Relaxed structures from a DFT study of Mn on Si's site in SiC (P63mc)

They can include metastable forms and reference structures, such as a clean host or a free molecule. Learned potentials proposed many of the starting structures, and made any amorphous part.

A periodic cell (C200MnSi199, charge -1, net moment 4 μB), relaxed in r2SCAN:
400
Lattice="15.3894 0 0 -7.6947 13.3276 0 0 0 20.1543" pbc="T T T"
Si 0.001 0 0
Si 3.078 0 0
Si 6.155 0 0
Si 9.233 0.001 0
Si 12.311 0.001 0
Si -1.539 2.666 0
Si 1.539 2.665 0
Si 4.616 2.665 0
Si 7.694 2.666 0
Si 10.772 2.666 0
Si -3.078 5.331 0
Si -0.001 5.331 0
Si 3.078 5.331 -0.001
Si 6.156 5.331 0
Si 9.233 5.331 0
Si -4.617 7.997 0
Si -1.54 7.997 0
Si 1.538 7.997 -0.001
Si 4.617 7.997 -0.001
Si 7.695 7.997 0
Si -6.156 10.663 0
Si -3.079 10.663 0
Si -0.001 10.662 -0.001
Si 3.078 10.663 -0.001
Si 6.156 10.662 -0.001
C 0 0 1.889
C 3.078 0 1.889
C 6.155 0 1.889
C 9.233 0 1.888
C 12.311 0 1.888
C -1.539 2.666 1.889
C 1.539 2.665 1.889
C 4.616 2.665 1.889
C 7.694 2.666 1.889
C 10.772 2.666 1.889
C -3.078 5.331 1.889
C -0.001 5.331 1.888
C 3.078 5.332 1.887
C 6.156 5.331 1.888
C 9.233 5.331 1.889
C -4.617 7.997 1.889
C -1.539 7.997 1.888
C 1.539 7.997 1.888
C 4.617 7.997 1.888
C 7.695 7.997 1.888
C -6.156 10.663 1.889
C -3.078 10.663 1.889
C 0 10.662 1.887
C 3.078 10.662 1.888
C 6.155 10.662 1.887
Si 0 1.777 2.522
Si 3.078 1.776 2.525
Si 6.155 1.777 2.522
Si 9.233 1.777 2.521
Si 12.312 1.777 2.521
Si -1.539 4.443 2.521
Si 1.539 4.443 2.52
Si 4.616 4.443 2.52
Si 7.694 4.443 2.521
Si 10.772 4.443 2.521
Si -3.078 7.109 2.521
Si 0 7.108 2.52
Si 3.078 7.108 2.519
Si 6.155 7.108 2.52
Si 9.234 7.109 2.521
Si -4.617 9.774 2.522
Si -1.539 9.774 2.52
Si 1.539 9.774 2.519
Si 4.617 9.774 2.519
Si 7.694 9.774 2.52
Si -6.155 12.44 2.525
Si -3.08 12.44 2.525
Si 0 12.439 2.52
Si 3.078 12.439 2.52
Si 6.155 12.439 2.52
C -0.001 1.777 4.415
C 3.078 1.776 4.419
C 6.156 1.777 4.415
C 9.233 1.777 4.415
C 12.311 1.777 4.415
C -1.539 4.443 4.415
C 1.539 4.444 4.412
C 4.616 4.444 4.412
C 7.694 4.443 4.415
C 10.772 4.443 4.416
C -3.078 7.108 4.415
C 0 7.109 4.413
C 3.078 7.109 4.413
C 6.155 7.109 4.413
C 9.233 7.108 4.415
C -4.617 9.774 4.415
C -1.538 9.773 4.412
C 1.539 9.774 4.413
C 4.616 9.774 4.413
C 7.693 9.773 4.412
C -6.155 12.44 4.419
C -3.079 12.44 4.419
C 0.001 12.439 4.412
C 3.078 12.439 4.413
C 6.154 12.438 4.412
Si 6.157 -0.001 5.042
Si 9.233 -0.001 5.039
Si 12.311 -0.001 5.039
Si 15.388 -0.001 5.042
Si -1.538 2.665 5.042
Si 1.539 2.667 5.042
Si 4.616 2.667 5.042
Si 7.693 2.665 5.042
Si 10.772 2.665 5.041
Si -3.078 5.332 5.041
Si 0.001 5.332 5.039
Si 3.078 5.332 5.039
Si 6.155 5.332 5.039
Si 9.233 5.332 5.041
Si -4.617 7.998 5.042
Si -1.538 7.997 5.039
Si 1.539 7.997 5.039
Si 4.616 7.997 5.039
Si 7.694 7.997 5.039
Si -3.077 10.662 5.042
Si 0 10.662 5.039
Si 3.078 10.662 5.039
Si 6.155 10.662 5.039
Si 9.232 10.662 5.042
Si 3.078 0 5.061
C 9.235 -0.001 6.926
C 12.309 -0.001 6.925
C -1.539 2.666 6.93
C 1.538 2.673 6.921
C 4.617 2.673 6.922
C 7.694 2.666 6.93
C 10.772 2.665 6.928
C -3.078 5.331 6.928
C 0 5.334 6.925
C 3.078 5.333 6.926
C 6.155 5.334 6.925
C 9.233 5.331 6.928
C -4.617 7.997 6.93
C -1.537 7.996 6.926
C 1.539 7.997 6.926
C 4.616 7.997 6.926
C 7.692 7.996 6.925
C -3.073 10.658 6.922
C 0.001 10.661 6.926
C 3.078 10.662 6.926
C 6.154 10.661 6.926
C 9.228 10.658 6.922
C -1.533 13.325 6.922
C 7.688 13.325 6.921
C 3.077 0 6.957
Si 1.52 0.899 7.577
Si 4.634 0.899 7.577
Si 7.696 0.886 7.564
Si 10.772 0.887 7.559
Si 13.848 0.886 7.564
Si 0.001 3.557 7.564
Si 3.078 3.553 7.56
Si 6.154 3.557 7.564
Si 9.233 3.554 7.56
Si 12.312 3.554 7.56
Si -1.538 6.221 7.559
Si 1.539 6.22 7.559
Si 4.616 6.22 7.559
Si 7.693 6.221 7.559
Si 10.772 6.221 7.56
Si -3.075 8.885 7.564
Si 0 8.885 7.559
Si 3.078 8.885 7.558
Si 6.155 8.885 7.559
Si 9.23 8.885 7.564
Si -4.617 11.53 7.577
Si -1.54 11.551 7.56
Si 1.539 11.551 7.559
Si 4.616 11.55 7.559
Si 7.695 11.551 7.56
C 1.41 0.963 9.424
C 4.745 0.963 9.425
C -4.617 11.403 9.425
C 7.723 0.886 9.457
C 10.772 0.888 9.454
C 13.822 0.886 9.456
C -0.012 3.58 9.456
C 3.078 3.558 9.452
C 6.167 3.58 9.456
C 9.236 3.556 9.454
C 12.309 3.556 9.454
C -1.539 6.22 9.454
C 1.539 6.223 9.454
C 4.616 6.223 9.454
C 7.694 6.22 9.454
C 10.772 6.217 9.454
C -3.062 8.862 9.457
C 0.002 8.884 9.454
C 3.078 8.885 9.454
C 6.153 8.884 9.454
C 9.217 8.862 9.456
C -1.536 11.549 9.452
C 1.541 11.549 9.454
C 4.614 11.549 9.454
C 7.691 11.549 9.452
Mn 3.078 0 10.041
Si 6.163 0.009 10.069
Si 9.241 0 10.077
Si 12.304 0 10.077
Si 15.381 0.009 10.068
Si -1.539 2.665 10.073
Si 1.527 2.668 10.068
Si 4.628 2.668 10.069
Si 7.694 2.665 10.073
Si 10.772 2.665 10.075
Si -3.078 5.332 10.075
Si -0.004 5.338 10.077
Si 3.078 5.328 10.074
Si 6.159 5.338 10.077
Si 9.233 5.332 10.075
Si -4.617 7.997 10.073
Si -1.536 7.99 10.077
Si 1.539 7.997 10.076
Si 4.616 7.997 10.076
Si 7.691 7.99 10.077
Si -3.082 10.651 10.069
Si -0.003 10.664 10.074
Si 3.078 10.662 10.076
Si 6.158 10.664 10.074
Si 9.237 10.651 10.069
C 3.078 0 12.031
C 6.163 0 11.965
C 15.382 0 11.965
C -1.54 2.666 11.966
C 1.535 2.672 11.965
C 4.62 2.673 11.965
C 7.695 2.666 11.966
C 10.772 2.665 11.966
C -3.078 5.331 11.966
C 0 5.335 11.968
C 3.078 5.333 11.966
C 6.156 5.335 11.968
C 9.233 5.331 11.966
C -4.617 7.996 11.966
C -1.536 7.995 11.968
C 1.539 7.997 11.967
C 4.616 7.997 11.967
C 7.691 7.995 11.968
C -3.074 10.656 11.965
C 0.001 10.662 11.966
C 3.078 10.662 11.967
C 6.154 10.662 11.966
C 9.229 10.656 11.965
C 1.542 13.326 11.968
C 4.613 13.326 11.968
Si 0.003 1.776 12.591
Si 3.078 1.781 12.582
Si 6.153 1.776 12.591
Si 9.233 1.776 12.594
Si 12.312 1.776 12.594
Si -1.538 4.442 12.594
Si 1.538 4.442 12.594
Si 4.617 4.442 12.594
Si 7.693 4.442 12.594
Si 10.772 4.443 12.594
Si -3.078 7.109 12.594
Si 0 7.108 12.597
Si 3.078 7.108 12.595
Si 6.155 7.109 12.597
Si 9.233 7.109 12.594
Si -4.617 9.777 12.591
Si -1.54 9.773 12.594
Si 1.538 9.774 12.595
Si 4.617 9.774 12.595
Si 7.695 9.773 12.594
Si -6.159 12.437 12.582
Si -3.074 12.437 12.582
Si 0 12.44 12.594
Si 3.078 12.439 12.597
Si 6.156 12.44 12.594
C 0 1.777 14.492
C 3.078 1.783 14.493
C 6.155 1.777 14.492
C 9.233 1.777 14.492
C 12.311 1.777 14.492
C -1.539 4.443 14.492
C 1.538 4.445 14.493
C 4.617 4.445 14.493
C 7.694 4.443 14.492
C 10.772 4.443 14.492
C -3.078 7.108 14.492
C 0 7.109 14.494
C 3.078 7.109 14.493
C 6.155 7.109 14.494
C 9.233 7.108 14.492
C -4.617 9.774 14.492
C -1.537 9.772 14.493
C 1.539 9.774 14.493
C 4.616 9.774 14.493
C 7.693 9.772 14.493
C -6.161 12.437 14.493
C -3.073 12.436 14.493
C 0.002 12.439 14.493
C 3.078 12.439 14.494
C 6.154 12.439 14.493
Si 0 -0.001 15.112
Si 3.078 0 15.104
Si 6.155 -0.001 15.112
Si 9.233 0 15.114
Si 12.312 0 15.114
Si -1.538 2.665 15.113
Si 1.54 2.666 15.112
Si 4.616 2.666 15.112
Si 7.693 2.665 15.113
Si 10.772 2.665 15.113
Si -3.078 5.331 15.113
Si 0 5.331 15.114
Si 3.078 5.331 15.114
Si 6.155 5.331 15.114
Si 9.233 5.331 15.113
Si -4.617 7.998 15.113
Si -1.539 7.997 15.114
Si 1.539 7.997 15.114
Si 4.616 7.997 15.114
Si 7.694 7.997 15.114
Si -6.157 10.663 15.112
Si -3.077 10.663 15.112
Si 0 10.662 15.114
Si 3.078 10.662 15.114
Si 6.156 10.662 15.114
C -0.001 0 17.005
C 3.078 0 17.001
C 6.156 0 17.005
C 9.233 0.001 17.005
C 12.311 0.001 17.005
C -1.539 2.666 17.005
C 1.538 2.666 17.005
C 4.617 2.666 17.005
C 7.695 2.666 17.005
C 10.772 2.666 17.004
C -3.078 5.331 17.004
C -0.001 5.331 17.005
C 3.078 5.331 17.005
C 6.156 5.331 17.005
C 9.234 5.331 17.004
C -4.617 7.997 17.005
C -1.539 7.997 17.005
C 1.539 7.997 17.005
C 4.616 7.997 17.005
C 7.695 7.997 17.005
C -6.156 10.662 17.005
C -3.078 10.662 17.005
C 0 10.662 17.005
C 3.078 10.662 17.005
C 6.155 10.662 17.005
Si 1.54 0.888 17.632
Si 4.616 0.888 17.632
Si 7.694 0.889 17.635
Si 10.772 0.889 17.634
Si 13.851 0.889 17.634
Si 0 3.554 17.634
Si 3.078 3.553 17.634
Si 6.155 3.554 17.634
Si 9.233 3.554 17.634
Si 12.312 3.554 17.634
Si -1.539 6.22 17.634
Si 1.539 6.219 17.634
Si 4.617 6.219 17.634
Si 7.695 6.22 17.634
Si 10.772 6.22 17.634
Si -3.078 8.886 17.634
Si -0.001 8.885 17.634
Si 3.078 8.885 17.635
Si 6.156 8.885 17.634
Si 9.234 8.886 17.634
Si -4.617 11.552 17.632
Si -1.54 11.551 17.634
Si 1.538 11.551 17.634
Si 4.617 11.551 17.634
Si 7.695 11.551 17.634
C 1.539 0.889 19.53
C 4.616 0.889 19.53
C 7.694 0.889 19.531
C 10.772 0.889 19.531
C 13.85 0.889 19.531
C 0 3.554 19.531
C 3.078 3.554 19.531
C 6.155 3.554 19.531
C 9.233 3.554 19.531
C 12.311 3.554 19.531
C -1.54 6.22 19.531
C 1.538 6.22 19.53
C 4.617 6.22 19.53
C 7.695 6.22 19.531
C 10.772 6.22 19.531
C -3.078 8.885 19.531
C 0 8.885 19.53
C 3.078 8.885 19.531
C 6.156 8.885 19.53
C 9.234 8.885 19.531
C -4.617 11.551 19.53
C -1.539 11.551 19.531
C 1.539 11.551 19.53
C 4.616 11.551 19.53
C 7.695 11.551 19.531
